Relaxed structures: amorphous Ge20Ag19Te61

A learned potential made each cell by melting and quenching, and DFT then relaxed it at 0 K.

A cell of the glass, with its volume free (Ag18Ge20Te60), relaxed in r2SCAN+rVV10:
98
Lattice="14.311 0 0 0 14.311 0 0 0 14.311" pbc="T T T"
Te 2.321 1.66 0.199
Ge 8.678 14.288 0.153
Ge 8.977 3.242 0.363
Te 6.096 5.597 0.442
Ge 1.588 7.435 0.704
Te 0.187 14.085 0.834
Te 4.546 8.459 1.041
Te 2.193 10.143 0.987
Te 6.103 12.342 0.957
Te 9.398 10.644 1.158
Te 12.535 4.163 1.355
Te 11.825 12.652 1.36
Ag 4.612 1.604 1.789
Ag 1.223 3.752 1.779
Ge 12.18 6.654 1.91
Ge 6.733 9.917 2.023
Te 13.25 10.257 2.418
Ge 8.446 13.056 2.402
Te 3.843 13.108 2.466
Te 9.048 3.831 2.974
Ge 6.671 5.011 2.989
Te 0.06 7.488 3.061
Ge 10.75 9.704 3.249
Te 10.15 7.121 3.531
Te 0.613 13.911 3.737
Te 2.685 5.322 3.777
Ag 4.024 7.826 3.805
Ag 13.473 4.025 3.909
Ag 11.979 13.703 3.941
Te 7.121 0.921 4.011
Te 4.803 3.39 3.976
Te 1.366 2.278 4.183
Te 6.717 7.225 4.396
Ge 5.446 13.288 4.545
Te 6.312 10.747 4.581
Te 2.38 9.996 4.729
Ge 13.697 10.995 5.16
Te 10.795 11.371 5.229
Te 10.737 1.22 5.561
Te 3.386 14 6.08
Ag 10.311 6.012 6.182
Te 13.26 8.425 6.3
Te 12.891 4.92 6.371
Ag 8.344 11.083 6.441
Ag 4.961 7.014 6.535
Te 8.263 4.061 6.577
Ag 7.092 1.412 6.741
Ge 1.552 8.624 6.781
Te 2.385 6.143 6.947
Ag 3.815 11.296 6.869
Te 13.101 2.196 7.095
Te 9.511 8.486 7.53
Te 0.026 13.128 7.693
Ge 10.24 0.033 7.835
Te 5.712 9.478 7.768
Te 1.707 2.665 7.85
Te 7.849 13.306 8.089
Te 6.256 5.14 8.158
Te 5.239 2.511 8.567
Ag 10.086 4.359 8.623
Ge 11.937 8.828 8.649
Te 11.861 12.423 8.756
Te 4.156 13.755 8.759
Te 1.939 10.075 9.056
Ag 7.904 10.66 9.215
Ge 1.651 0.396 9.46
Te 10.781 1.866 9.682
Te 11.698 6.339 9.731
Te 1.515 6.474 9.813
Ge 9.125 7.201 9.961
Ge 4.424 9.346 10.004
Ag 13.586 9.999 10.14
Ge 1.611 3.882 10.21
Te 8.184 1.645 10.879
Te 8.045 4.603 11.102
Te 5.594 11.387 11.247
Te 5.467 7.285 11.267
Te 3.986 3.422 11.371
Te 9.186 9.596 11.354
Ag 11.372 13.667 11.436
Te 13.853 2.974 11.534
Ag 2.679 0.985 11.833
Te 8.729 13.212 12.039
Te 14.013 13.775 12.127
Ag 12.193 5.225 12.202
Ag 2.816 7.446 12.256
Te 3.387 12.601 12.521
Ge 2.108 10.168 12.579
Te 13.813 10.994 12.628
Te 14.128 7.525 12.872
Ge 6.926 9.068 12.858
Ge 9.804 4.972 13.04
Ag 0.146 4.632 13.67
Te 2.913 4.944 13.752
Te 11.61 8.174 14.141
Te 6.742 1.833 14.211
Te 10.856 1.439 14.3
Te 8.543 7.002 14.265

A cell of the glass, with its volume free (Ag20Ge20Te62), relaxed in r2SCAN+rVV10:
102
Lattice="14.4782 0 0 0 14.4782 0 0 0 14.4782" pbc="T T T"
Ge 12.977 6.114 0.315
Te 0.3 8.316 0.255
Te 10.163 8.001 0.617
Te 2.553 1.789 0.68
Ag 0.318 0.176 0.829
Ge 3.94 9.465 0.834
Ge 8.633 5.902 0.932
Te 0.728 11.986 0.992
Te 6.629 8.868 1.053
Te 10.923 12.039 1.114
Ag 8.706 1.754 1.367
Te 0.465 4.484 1.433
Te 10.283 4.012 1.498
Te 6.213 2.953 1.629
Ge 3.243 5.306 1.697
Te 4.27 11.773 2.237
Te 12.846 1.395 2.407
Te 6.516 6.39 2.511
Te 7.032 13.327 2.547
Ge 4.089 1.639 2.885
Te 3.056 7.809 2.878
Te 13.039 9.319 2.872
Ge 11.351 13.795 2.987
Ge 10.992 7.597 3.151
Ge 6.489 10.788 3.553
Ag 0.372 12.06 3.744
Te 9.139 0.474 3.784
Ag 11.418 5.164 3.757
Ag 0.412 7.519 3.823
Te 3.345 3.972 4.075
Te 14.155 4.881 4.113
Te 1.23 0.199 4.246
Te 9.334 9.396 4.37
Ge 5.167 13.95 4.602
Ag 5.936 4.436 4.945
Te 12.295 12.213 4.943
Te 5.428 8.166 5.209
Ag 13.427 1.224 5.304
Ag 14.236 9.802 5.395
Te 2.573 11.094 5.422
Te 8.48 5.364 5.611
Te 6.5 1.583 5.719
Te 11.35 2.968 5.657
Ge 7.909 7.93 6.022
Ge 8.965 12.529 6.061
Te 6.291 11.826 6.169
Ag 11.471 9.709 6.288
Te 1.757 7.179 6.53
Ag 4.46 6.108 6.797
Te 2.267 13.779 6.787
Te 11.852 6.979 7.068
Ge 8.37 0.393 7.241
Te 1.259 2.273 7.197
Te 12.115 13.876 7.24
Te 13.387 4.298 7.261
Ge 2.261 9.579 7.57
Ge 9.812 2.433 7.779
Te 4.615 3.505 7.752
Ge 8.938 4.789 8.235
Te 14.219 10.33 8.164
Te 9.942 11.042 8.23
Te 8.187 8.841 8.543
Ag 0.062 13.398 8.484
Te 0.892 6.195 8.999
Ge 13.317 7.954 8.996
Ge 6.148 11.824 9.245
Ag 10.021 6.894 9.441
Te 11.627 1.736 9.519
Te 5.366 6.808 9.493
Te 3.598 12.728 9.455
Te 6.747 3.87 9.566
Te 3.996 9.353 9.569
Te 7.321 14.341 9.643
Te 1.721 2.657 10.023
Ag 3.484 4.805 10.003
Ag 9.977 14.073 10.168
Ag 2.955 0.436 11.116
Te 11.974 8.188 11.162
Te 0.074 13.674 11.223
Ag 9.838 2.147 11.605
Te 9.407 4.896 11.579
Te 11.498 12.311 11.588
Te 0.89 11.044 11.714
Ag 5.935 0.942 11.825
Te 5.427 11.787 12.045
Te 13.445 5.321 12.141
Te 9.455 10.306 12.117
Te 1.526 7.761 12.217
Te 6.289 7.707 12.535
Ag 3.792 9.419 12.592
Te 3.172 5.513 12.749
Te 1.046 3.536 12.901
Ge 7.508 5.47 13.232
Te 8.566 0.529 13.401
Te 5.809 3.418 13.356
Ag 11.353 3.875 13.401
Ag 2.802 11.93 13.598
Te 4.065 14.435 13.62
Te 12.617 1.309 13.724
Ge 10.848 13.824 13.67
Ge 13.524 10.636 13.774
Te 7.611 11.455 13.816

A cell of the glass, with its volume free (Ag18Ge20Te60), relaxed in r2SCAN+rVV10:
98
Lattice="14.3098 0 0 0 14.3098 0 0 0 14.3098" pbc="T T T"
Te 0.486 3.866 0.023
Te 4.545 4.549 0.028
Ge 2.537 6.407 0.019
Te 8.24 4.825 0.112
Te 0.02 9.15 0.197
Ge 8.154 1.906 0.396
Te 5.477 11.846 0.371
Te 12.428 5.921 0.742
Te 14.058 13.642 0.932
Ge 1.478 11.306 1.027
Te 2.627 0.762 1.072
Te 10.841 1.962 1.217
Te 11.603 12.143 1.351
Ge 8.158 8.87 1.503
Te 4.017 9.614 1.637
Te 7.96 11.584 1.985
Ag 5.035 14.059 1.995
Ag 4.633 2.752 2.249
Ag 1.725 3.151 2.509
Ag 0.04 7.895 2.726
Te 7.062 1.43 2.789
Te 2.722 7.109 2.861
Te 10.259 8.498 3.119
Te 12.705 5.866 3.669
Te 6.333 6.682 3.73
Ag 1.717 11.897 3.652
Te 13.603 3.179 3.826
Te 9.375 4.275 3.821
Te 0.18 0.075 3.966
Ag 6.444 3.949 4.147
Te 13.875 10.241 4.129
Te 10.162 14.059 4.09
Ge 8.864 6.763 4.404
Te 4.112 12.963 4.448
Te 3.461 3.796 4.594
Te 5.39 10.229 4.58
Ag 12.387 12.601 4.612
Ge 8.064 12.593 4.709
Ge 3.302 8.446 5.245
Ge 3.602 1.233 5.353
Te 0.706 6.983 6.043
Te 9.391 10.496 5.977
Te 10.8 3.442 6.214
Ag 9.464 0.945 6.474
Te 1.263 0.804 6.56
Ge 0.199 3.331 6.615
Te 5.144 6.961 6.644
Te 7.066 2.865 6.656
Ag 6.64 13.491 6.735
Te 13.843 9.613 6.906
Te 9.286 6.926 6.962
Ag 7.405 8.831 7.437
Ge 2.912 10.187 7.392
Te 5.615 10.912 7.402
Te 12.667 12.393 7.382
Te 4.969 1.27 7.649
Ag 11.562 8.3 7.831
Ge 10.189 11.883 8.042
Ag 8.892 4.371 8.118
Te 12.685 2.214 8.384
Ag 6.023 4.745 8.384
Te 2.214 4.015 8.486
Ge 1.259 6.456 8.592
Te 8.685 13.857 8.721
Te 3.511 7.991 8.899
Ag 0.124 13.838 8.985
Te 12.826 6.172 9.14
Te 2.103 11.814 9.461
Te 10.399 9.984 9.885
Ge 14.275 3.527 10.238
Te 7.646 7.95 10.275
Te 9.71 5.499 10.507
Te 0.352 9.841 10.534
Te 5.669 5.976 10.818
Te 5.949 10.914 10.789
Te 4.988 13.572 10.95
Te 7.01 2.128 11.066
Ag 9.657 0.839 11.167
Te 0.895 1.04 11.212
Te 3.509 2.115 11.223
Te 12.226 13.583 11.157
Ge 12.41 11.028 11.405
Te 11.296 3.134 11.511
Te 1.598 6.288 11.645
Ge 3.395 9.948 11.634
Ge 7.631 4.511 11.845
Te 13.226 7.06 11.833
Ag 8.513 10.759 12
Te 8.558 13.293 13.079
Ge 6.277 0.401 13.195
Te 2.818 12.162 13.151
Ag 13.423 1.569 13.504
Te 4.573 8.195 13.592
Te 9.8 8.838 13.596
Ge 2.784 2.708 13.666
Ag 11.182 14.199 13.675
Ge 11.979 10.327 13.818
Ge 10.822 4.089 14.009

A cell of the glass, with its volume free (Ag20Ge20Te62), relaxed in r2SCAN+rVV10:
102
Lattice="14.4791 0 0 0 14.4791 0 0 0 14.4791" pbc="T T T"
Te 12.81 6.363 0.188
Te 7.915 11.266 0.413
Ge 0.416 4.807 0.641
Te 2.483 1.17 0.716
Te 11.772 11.834 0.818
Te 3.97 3.571 0.904
Te 10.122 8.073 1.187
Te 2.992 9.27 1.234
Te 14.31 2.257 1.268
Ag 14.199 10.201 1.376
Te 6.056 6.485 1.502
Ge 6.789 13.91 1.609
Ge 11.146 14.261 1.809
Te 11.49 3.84 1.92
Ge 8.716 5.721 1.997
Te 0.533 12.837 2.133
Ge 5.7 9.383 2.181
Te 1.548 5.678 2.838
Te 8.231 2.846 2.869
Te 5.766 1.586 2.961
Te 8.651 9.733 2.963
Te 5.069 12.252 3.051
Te 9.102 13.38 3.449
Ag 12.356 1.547 3.492
Ag 1.552 9.891 3.568
Ge 11.16 11.353 3.597
Ge 2.634 13.158 3.749
Te 13.25 9.133 3.842
Ge 6.032 6.433 4.136
Te 13.695 6.329 4.185
Te 13.268 13.263 4.536
Ge 9.868 1.252 4.575
Te 2.643 1.191 4.703
Te 4.655 8.582 4.66
Te 8.533 6.676 4.757
Ge 7.755 11.144 5.507
Ag 5.234 0.616 5.575
Te 5.193 4.44 5.579
Te 10.399 4.301 5.719
Te 2.353 11.51 5.723
Ag 13.997 10.886 5.907
Te 2.65 5.378 6.06
Te 12.693 2.653 6.154
Te 10.372 11.151 6.442
Te 8.34 2.434 6.668
Te 11.102 13.83 6.729
Te 7.015 13.396 6.829
Ag 14.023 6.58 7.021
Te 11.432 7.651 6.986
Te 1.13 0.858 7.081
Te 6.345 9.252 7.07
Ag 4.789 11.661 7.089
Te 1.931 7.981 7.44
Ag 1.861 3.428 7.97
Ge 10.356 5.555 8.155
Te 5.208 1.681 8.296
Te 14.299 10.155 8.566
Te 7.685 5.799 8.68
Ge 10.073 2.234 8.792
Te 13.882 4.411 8.81
Ge 2.994 0.429 8.924
Ag 10.638 9.673 8.851
Te 3.878 4.981 9.327
Te 3.18 12.316 9.35
Ge 6.377 13.968 9.518
Ag 10.734 14.239 9.521
Te 7.91 10.026 9.564
Ag 5.033 10.057 9.621
Te 13.529 0.417 9.743
Ag 12.777 8.089 9.687
Ge 2.334 7.043 9.857
Ag 11.159 4.22 10.152
Ge 13.691 12.206 10.15
Ge 8.252 7.596 10.541
Te 8.454 1.012 10.576
Ag 8.09 3.85 10.649
Te 11.168 11.731 10.782
Te 0.077 6.187 10.913
Te 2.441 1.248 11.335
Te 10.697 6.985 11.293
Te 2.974 9.098 11.292
Ag 5.226 1.861 11.389
Te 5.398 4.602 11.661
Ge 2.856 13.05 12.005
Te 7.158 12.362 12.211
Ag 11.738 9.408 12.282
Te 12.362 3.235 12.412
Ag 5.351 10.22 12.513
Te 0.373 12.121 12.498
Te 13.551 0.62 12.599
Te 7.001 7.909 12.85
Ag 11.315 13.473 12.895
Te 2.383 4.815 13.331
Ge 9.233 9.389 13.425
Te 5.644 14.441 13.445
Te 8.489 4.508 13.509
Ag 2.527 7.536 13.581
Te 14.079 8.665 13.603
Ag 6.386 2.734 13.973
Ge 10.435 2.932 14.179
Te 9.495 0.493 14.281
Te 3.706 11.678 14.401

A cell of the glass, with its volume free (Ag18Ge20Te60), relaxed in r2SCAN+rVV10:
98
Lattice="14.462 0 0 0 14.462 0 0 0 14.462" pbc="T T T"
Te 9.438 8.428 0.024
Ge 3.572 2.892 0.123
Te 10.658 4.806 0.373
Te 1.043 7.258 0.546
Ge 12.951 12.59 0.625
Ag 13.928 2.642 0.72
Te 7.65 1.876 0.832
Te 4.493 9.816 0.969
Te 8.784 12.844 1.342
Ag 13.34 8.638 1.417
Ag 5.967 12.104 1.435
Ge 14.127 5.139 1.537
Ge 9.706 10.405 1.602
Te 12.59 0.411 1.818
Ag 1.332 9.926 2.131
Ge 5.936 5.441 2.167
Te 3.777 14.062 2.327
Te 12.164 10.839 2.445
Ag 0.876 0.639 2.514
Te 5.043 2.953 2.765
Te 1.919 4.955 2.898
Te 8.508 5.532 2.868
Te 12.163 6.517 2.929
Te 5.218 7.564 3.442
Te 1.857 12.517 3.518
Te 9.93 1.571 3.576
Te 8.16 9.772 3.595
Te 6.386 13.653 3.86
Te 1.418 2.614 4.459
Ge 8.596 3.568 4.548
Ag 2.786 6.991 4.539
Te 1.087 9.133 4.811
Ag 9.376 7.612 4.874
Te 13.151 3.376 4.98
Ge 13.499 7.532 4.959
Te 8.979 11.96 5.108
Te 6.11 3.121 5.468
Te 4.642 10.127 5.627
Ag 5.287 5.81 5.676
Te 11.569 9.05 5.991
Ge 5.296 12.608 5.973
Te 3.452 0.037 6.165
Te 10.304 4.613 6.245
Te 10.291 0.243 6.262
Te 14.047 5.497 6.582
Te 13.927 13.577 6.643
Te 7.528 7.033 6.84
Ag 13.862 1.796 7.217
Te 3.02 6.546 7.345
Ge 6.586 9.439 7.414
Ge 10.027 2.452 7.716
Ag 8.59 11.204 7.778
Ag 5.484 1.291 7.855
Te 1.945 13.075 7.964
Te 6.519 13.092 8.228
Te 3.497 3.966 8.366
Ge 4.773 8.163 8.574
Ge 11.845 9.026 8.609
Te 7.727 2.728 8.92
Te 12.209 2.955 9.095
Ge 12.958 13.209 9.11
Te 10.392 13.546 9.093
Ge 1.332 1.576 9.255
Te 2.807 9.758 9.321
Te 13.071 6.88 9.424
Te 13.776 10.72 9.403
Ag 8.47 7.019 9.493
Ag 4.686 11.759 9.696
Te 9.621 9.55 9.814
Te 3.904 1.323 10.271
Te 1.023 4.084 10.528
Ge 4.936 3.868 10.71
Te 5.84 7.01 10.695
Ag 8.45 1.07 10.941
Te 9.572 4.915 10.886
Te 14.456 14.444 11.059
Ge 12.104 1.442 11.341
Te 6.363 9.682 11.51
Te 7.499 12.846 11.715
Te 2.314 8.665 11.86
Te 12.997 7.645 12.135
Ag 14.433 10.418 12.104
Te 3.558 12.798 12.06
Ag 10.832 9.499 12.352
Te 13.429 3.566 12.542
Ge 11.5 5.456 12.511
Te 3.052 4.716 12.573
Te 11.734 12.169 12.733
Ge 4.11 10.317 12.891
Te 5.732 1.658 13.238
Ag 8.239 4.918 13.314
Te 9.797 1.508 13.395
Ge 9.483 13.353 13.359
Ge 5.64 13.426 13.645
Te 5.805 5.844 14.027
Te 1.695 1.134 14.229
Ag 6.72 8.558 14.318
Te 0.807 11.654 14.397

A cell of the glass, with its volume free (Ag20Ge20Te62), relaxed in r2SCAN+rVV10:
102
Lattice="14.4262 0 0 0 14.4262 0 0 0 14.4262" pbc="T T T"
Ag 5.783 0.449 0.342
Te 14.353 11.483 0.25
Ge 2.61 10.76 0.426
Ge 12.912 14.381 0.526
Te 11.697 2.471 0.842
Te 6.297 10.44 0.8
Te 8.214 7.767 0.877
Ag 1.924 2.697 1.099
Te 0.703 5.178 1.412
Te 9.882 5.421 1.36
Ag 4.397 12.538 1.379
Te 2.476 8.417 1.818
Ge 12.026 7.155 2.01
Te 10.341 9.364 1.965
Te 7.866 2.002 2.096
Te 0.599 0.485 2.292
Ge 3.748 5.425 2.34
Ge 8.314 11.821 2.268
Te 4.352 2.657 2.613
Ge 10.35 1.605 2.941
Te 6.581 13.904 2.952
Ge 13.085 4.366 3.058
Te 13.403 10.839 3.165
Ag 14.408 8.289 3.255
Te 10.924 13.557 3.476
Te 6.123 6.768 3.613
Te 4.387 9.355 3.77
Te 3.272 12.141 3.944
Ge 8.881 5.116 4.048
Te 14.229 2.153 4.35
Te 6.804 11.154 4.619
Te 2.362 4.851 4.764
Ge 0.881 11.413 4.835
Te 10.736 3.224 4.999
Te 14.24 6.076 4.982
Te 10.525 7.063 5.145
Ag 12.689 0.031 5.417
Te 4.409 2.182 5.405
Ge 7.152 2.35 5.365
Ge 8.625 9.108 5.403
Ag 9.196 13.398 5.553
Ag 3.345 14.038 5.998
Ge 5.96 6.429 6.172
Te 1.335 9.195 6.153
Te 0.592 13.361 6.555
Te 12.799 9.772 6.676
Ag 10.543 1.192 6.946
Te 9.969 10.861 6.888
Te 3.493 6.224 6.985
Te 7.396 4.457 7.145
Ag 7.25 12.239 7.117
Te 7.812 0.657 7.355
Te 11.162 5.607 7.512
Te 7.095 8.389 7.492
Ag 13.325 1.833 7.574
Ag 13.893 4.976 7.636
Te 1.437 2.913 7.692
Te 3.62 10.306 7.772
Te 12.066 13.712 8.348
Te 4.514 14.354 8.516
Ge 5.022 4.03 8.736
Ag 1.381 11.583 8.759
Te 0.821 7.102 9.031
Ge 12.268 9.986 9.239
Te 5.67 11.866 9.271
Ag 3.539 8.105 9.383
Te 12.375 3.517 9.699
Ge 9.037 3.171 9.812
Ag 8.239 6.954 9.756
Te 11.117 7.536 9.821
Ag 9.798 10.549 9.796
Te 2.24 13.924 10.121
Te 5.433 6.309 10.219
Ag 13.233 0.847 10.344
Te 9.948 13.47 10.296
Te 2.088 3.208 10.405
Te 0.176 9.757 10.554
Te 6.453 2.557 10.713
Ge 1.085 5.582 11.091
Te 7.525 9.875 11.148
Te 10.291 1.561 11.664
Te 9.399 5.052 11.87
Te 14.087 12.23 11.918
Te 13.044 5.301 12.089
Ag 11.326 11.766 12.113
Ge 3.629 12.815 12.108
Te 6.172 13.748 12.206
Te 3.36 10.195 12.301
Ge 4.39 4.943 12.395
Ag 8.492 7.68 12.544
Te 11.105 8.956 12.547
Te 14.299 1.066 12.835
Ge 7.597 3.456 13.015
Te 2.499 6.712 12.982
Ge 7.376 11.604 13.135
Te 3.808 2.202 13.439
Ag 8.617 1.178 13.893
Ag 14.186 3.542 13.875
Te 13.22 7.679 13.957
Te 9.501 12.85 14.077
Te 2.684 14.09 14.264
Te 6.141 5.277 14.405
